Relaxed point defects in Fe3Al2Si3 (P-1)

Each is one defect in a periodic cell, named by the atoms that it adds and removes. Nearby atoms may have rearranged, and its site needn't be the most stable one. Unless it was free, the lattice is the bulk crystal's, which may come from another functional.

One interstitial Au atom (Al20AuFe30Si30, charge +3), loosely relaxed in r2SCAN:
81
Lattice="-7.0456 1.8907 -6.7594 -7.9404 -6.2 0.0763 -7.8177 4.2041 6.8513" pbc="T T T"
Al -9.4 -0.258 -6.336
Si -8.1 1.775 -5.99
Fe -10.427 1.54 -5.156
Fe -5.881 1.553 -5.179
Al -11.511 -0.878 -4.868
Si -13.611 -2.54 -4.327
Fe -11.406 -3.323 -3.916
Fe -16.014 -3.397 -3.816
Si -9.176 0.68 -3.556
Si -4.624 0.65 -3.64
Si -13.718 0.731 -3.497
Si -11.456 1.058 -3.102
Si -6.903 1.078 -3.124
Fe -8.052 -1.086 -2.751
Fe -12.601 -1.108 -2.681
Fe -17.295 -1.147 -2.628
Si -10.237 -1.933 -2.436
Si -5.771 -1.933 -2.321
Si -14.964 -2.039 -2.221
Si -11.592 4.204 -2.238
Al -12.688 -3.659 -1.841
Al -7.976 -3.542 -1.794
Al -13.764 2.65 -1.744
Al -9.191 2.608 -1.745
Fe -14.85 0.176 -1.489
Fe -10.247 0.193 -1.507
Fe -5.666 0.237 -1.519
Fe -19.389 0.15 -1.399
Si -12.703 0.135 -0.726
Si -8.018 0.059 -0.729
Si -3.43 0.06 -0.726
Si -17.146 -0.029 -0.632
Al -11.554 -1.905 -0.428
Al -10.042 -4.102 -0.26
Fe -13.823 -1.933 -0.3
Fe -9.21 -1.888 -0.34
Fe -4.642 -1.877 -0.334
Fe -14.953 4.219 -0.289
Fe -18.347 -1.965 -0.23
Al -15.829 2.007 -0.239
Al -11.256 2.027 -0.221
Al -6.682 2.038 -0.205
Al -6.922 -2.113 0.282
Fe -7.737 -4.435 0.407
Al -12.675 3.975 0.429
Fe -12.28 -4.307 0.527
Al -16.069 -2.202 0.472
Fe -18.091 1.741 0.52
Fe -13.56 1.765 0.503
Fe -8.986 1.79 0.47
Si -10.183 -0.128 0.836
Si -5.592 -0.112 0.821
Si -19.287 -0.2 0.925
Si -14.736 -0.187 0.888
Fe -7.914 -0.274 1.631
Al -10.814 -2.482 1.718
Fe -17.07 -0.392 1.71
Fe -12.451 -0.418 1.673
Al -13.542 -2.758 1.94
Al -10.197 3.392 1.936
Al -14.736 3.36 1.955
Au -8.483 -2.794 2.192
Si -16.881 1.755 2.42
Si -7.836 1.85 2.428
Si -12.392 1.768 2.463
Si -3.344 1.609 2.576
Fe -14.658 0.904 2.916
Fe -5.572 0.928 2.877
Fe -10.134 0.96 2.908
Si -15.863 -1.291 3.288
Si -11.3 -1.024 3.514
Si -13.604 -0.892 3.738
Si -8.969 -0.761 3.683
Si -18.124 -0.852 3.791
Fe -6.765 3.174 4.029
Fe -11.325 3.167 4.085
Si -9.049 2.319 4.506
Al -11.219 0.849 5.119
Fe -16.869 -1.741 5.356
Si -14.63 -1.95 6.149
Al -13.32 0.093 6.569

One interstitial Au atom (Al20AuFe30Si30, charge +1), loosely relaxed in r2SCAN:
81
Lattice="-7.0456 1.8907 -6.7594 -7.9404 -6.2 0.0763 -7.8177 4.2041 6.8513" pbc="T T T"
Al -9.409 -0.199 -6.481
Si -8.121 1.811 -5.98
Fe -5.904 1.563 -5.175
Fe -10.437 1.593 -5.14
Al -11.18 -0.875 -4.741
Si -13.753 -2.676 -4.134
Fe -11.443 -3.348 -3.857
Fe -16.014 -3.356 -3.831
Si -4.655 0.726 -3.57
Si -9.201 0.735 -3.533
Si -13.793 0.927 -3.322
Si -11.475 1.134 -3.099
Si -6.935 1.083 -3.115
Fe -17.203 -1.085 -2.685
Fe -8.087 -1.062 -2.714
Fe -12.626 -1.072 -2.64
Si -10.428 -1.948 -2.266
Si -11.543 4.26 -2.286
Si -14.965 -1.954 -2.192
Al -8.155 -3.635 -1.88
Al -9.216 2.69 -1.781
Al -12.578 -3.522 -1.705
Al -13.722 2.777 -1.682
Fe -10.292 0.24 -1.505
Fe -5.719 0.212 -1.518
Fe -14.837 0.203 -1.446
Si -3.479 0.064 -0.738
Si -8.166 0.183 -0.722
Si -17.146 0.001 -0.629
Si -12.6 0.011 -0.648
Al -7.011 -1.86 -0.511
Fe -4.62 -1.879 -0.367
Fe -9.301 -1.882 -0.341
Al -11.293 2.068 -0.294
Fe -14.964 4.248 -0.276
Al -10.116 -4.119 -0.222
Fe -18.357 -1.921 -0.239
Fe -13.804 -1.926 -0.244
Al -15.826 2.026 -0.229
Al -6.713 2.063 -0.24
Fe -7.851 -4.383 0.41
Fe -4.443 1.812 0.438
Al -16.077 -2.17 0.468
Al -11.531 -2.161 0.451
Fe -18.091 1.758 0.537
Fe -13.551 1.785 0.486
Fe -9.036 1.845 0.47
Al -12.678 3.998 0.484
Si -5.642 -0.13 0.848
Si -19.316 -0.156 0.915
Si -14.757 -0.146 0.884
Si -10.218 -0.124 0.857
Fe -7.999 -0.247 1.65
Au -6.519 -2.476 1.654
Fe -17.097 -0.374 1.721
Fe -12.542 -0.35 1.688
Al -9.052 -2.762 1.898
Al -10.208 3.414 1.918
Al -13.586 -2.767 1.989
Al -14.786 3.365 1.957
Si -12.337 1.801 2.378
Si -7.869 1.858 2.437
Si -11.225 -4.341 2.476
Si -16.934 1.753 2.51
Fe -14.698 0.926 2.905
Fe -10.144 0.956 2.901
Fe -5.574 1.009 2.886
Si -15.853 -1.303 3.255
Si -11.322 -1.225 3.278
Si -9.048 -0.852 3.677
Si -18.135 -0.886 3.767
Si -13.592 -0.811 3.764
Fe -6.781 3.213 4.048
Fe -11.337 3.171 4.06
Si -13.495 2.293 4.381
Si -9.069 2.301 4.509
Al -11.275 0.694 5.047
Fe -16.905 -1.747 5.35
Fe -12.33 -1.691 5.332
Si -14.658 -1.907 6.165
Al -13.356 0.134 6.629

One interstitial Au atom (Al20AuFe30Si30, charge -1), loosely relaxed in r2SCAN:
81
Lattice="-7.0456 1.8907 -6.7594 -7.9404 -6.2 0.0763 -7.8177 4.2041 6.8513" pbc="T T T"
Al -9.405 -0.197 -6.492
Si -8.116 1.812 -5.982
Fe -5.891 1.542 -5.192
Fe -10.405 1.568 -5.158
Al -11.171 -0.867 -4.742
Si -13.756 -2.698 -4.138
Fe -11.427 -3.341 -3.859
Fe -16.033 -3.346 -3.823
Si -4.661 0.721 -3.554
Si -9.199 0.737 -3.52
Si -13.785 0.926 -3.313
Si -11.47 1.139 -3.112
Si -6.933 1.082 -3.128
Fe -17.208 -1.083 -2.686
Fe -8.083 -1.073 -2.712
Fe -12.636 -1.075 -2.633
Si -10.426 -1.938 -2.266
Si -11.551 4.262 -2.288
Si -14.965 -1.957 -2.196
Al -8.156 -3.626 -1.879
Al -9.22 2.691 -1.779
Al -12.582 -3.525 -1.706
Al -13.728 2.779 -1.682
Fe -5.751 0.237 -1.492
Fe -10.297 0.252 -1.493
Fe -14.841 0.201 -1.443
Si -3.489 0.064 -0.746
Si -8.166 0.183 -0.721
Si -17.147 0.001 -0.629
Si -12.599 0.012 -0.647
Al -7.009 -1.856 -0.504
Fe -4.622 -1.884 -0.364
Fe -9.304 -1.882 -0.336
Al -11.294 2.068 -0.296
Fe -14.962 4.24 -0.28
Al -10.121 -4.122 -0.224
Fe -18.359 -1.921 -0.24
Fe -13.809 -1.922 -0.242
Al -15.825 2.025 -0.228
Al -6.717 2.066 -0.234
Fe -7.853 -4.379 0.401
Fe -4.445 1.82 0.436
Al -16.079 -2.168 0.468
Al -11.533 -2.163 0.451
Fe -18.088 1.758 0.535
Fe -13.548 1.783 0.486
Fe -9.036 1.847 0.471
Al -12.675 3.995 0.482
Si -19.319 -0.156 0.915
Si -14.758 -0.145 0.886
Si -10.216 -0.126 0.854
Si -5.631 -0.127 0.858
Au -6.515 -2.487 1.661
Fe -17.096 -0.374 1.716
Fe -12.541 -0.352 1.688
Fe -8 -0.256 1.657
Al -9.055 -2.776 1.895
Al -10.205 3.411 1.914
Al -13.585 -2.776 1.989
Al -14.783 3.368 1.957
Si -12.332 1.8 2.383
Si -7.866 1.855 2.439
Si -11.234 -4.361 2.474
Si -16.934 1.753 2.514
Fe -14.689 0.933 2.906
Fe -10.141 0.939 2.9
Fe -5.606 1.012 2.906
Si -15.857 -1.294 3.262
Si -11.32 -1.217 3.283
Si -9.043 -0.865 3.669
Si -18.142 -0.893 3.756
Si -13.595 -0.815 3.758
Fe -11.302 3.163 4.041
Fe -6.775 3.23 4.044
Si -13.484 2.323 4.384
Si -9.068 2.307 4.507
Al -11.274 0.704 5.046
Fe -16.911 -1.734 5.345
Fe -12.328 -1.686 5.33
Si -14.661 -1.906 6.169
Al -13.357 0.135 6.622

One interstitial Au atom (Al20AuFe30Si30, charge +2, atomic moments summing to 1.1 μB), loosely relaxed in r2SCAN:
81
Lattice="-7.0456 1.8907 -6.7594 -7.9404 -6.2 0.0763 -7.8177 4.2041 6.8513" pbc="T T T"
Al -9.399 -0.257 -6.333
Si -8.097 1.781 -5.991
Fe -10.431 1.535 -5.152
Fe -5.88 1.552 -5.179
Al -11.514 -0.879 -4.869
Si -13.616 -2.541 -4.33
Fe -11.407 -3.326 -3.915
Fe -16.016 -3.416 -3.807
Si -9.179 0.68 -3.551
Si -4.625 0.651 -3.64
Si -13.722 0.725 -3.497
Si -11.458 1.053 -3.1
Si -6.903 1.068 -3.123
Fe -8.05 -1.084 -2.753
Fe -12.602 -1.11 -2.683
Fe -17.292 -1.137 -2.63
Si -10.236 -1.937 -2.439
Si -5.772 -1.928 -2.321
Si -14.965 -2.035 -2.223
Si -11.591 4.205 -2.237
Al -12.688 -3.66 -1.84
Al -7.975 -3.541 -1.795
Al -13.764 2.648 -1.746
Al -9.187 2.613 -1.746
Fe -14.849 0.176 -1.483
Fe -10.248 0.188 -1.505
Fe -5.658 0.239 -1.522
Fe -19.386 0.154 -1.404
Si -8.018 0.049 -0.72
Si -12.702 0.133 -0.723
Si -3.426 0.057 -0.722
Si -17.147 -0.029 -0.625
Al -11.554 -1.906 -0.429
Al -10.042 -4.104 -0.254
Fe -13.823 -1.932 -0.298
Fe -9.214 -1.893 -0.348
Fe -4.64 -1.876 -0.334
Fe -14.954 4.215 -0.289
Fe -18.349 -1.965 -0.225
Al -15.829 2.007 -0.24
Al -11.256 2.026 -0.224
Al -6.684 2.037 -0.207
Al -6.924 -2.117 0.282
Fe -7.737 -4.439 0.401
Al -12.675 3.974 0.433
Fe -12.282 -4.312 0.528
Al -16.07 -2.198 0.471
Fe -18.092 1.742 0.521
Fe -13.559 1.766 0.504
Fe -8.987 1.797 0.464
Si -10.175 -0.126 0.835
Si -5.593 -0.111 0.817
Si -19.292 -0.196 0.919
Si -14.738 -0.184 0.888
Fe -7.897 -0.247 1.632
Al -10.818 -2.483 1.717
Fe -17.072 -0.39 1.715
Fe -12.453 -0.418 1.671
Al -13.54 -2.758 1.939
Al -10.198 3.393 1.937
Al -14.737 3.36 1.954
Au -8.488 -2.798 2.181
Si -16.88 1.756 2.42
Si -7.837 1.866 2.429
Si -12.391 1.767 2.464
Si -3.341 1.604 2.577
Fe -14.657 0.902 2.918
Fe -5.569 0.929 2.879
Fe -10.136 0.959 2.912
Si -15.865 -1.286 3.293
Si -11.3 -1.015 3.511
Si -13.603 -0.893 3.735
Si -8.969 -0.77 3.678
Si -18.125 -0.854 3.792
Fe -6.762 3.179 4.026
Fe -11.326 3.17 4.084
Si -9.051 2.317 4.507
Al -11.217 0.853 5.12
Fe -16.872 -1.747 5.355
Si -14.626 -1.954 6.152
Al -13.322 0.097 6.56
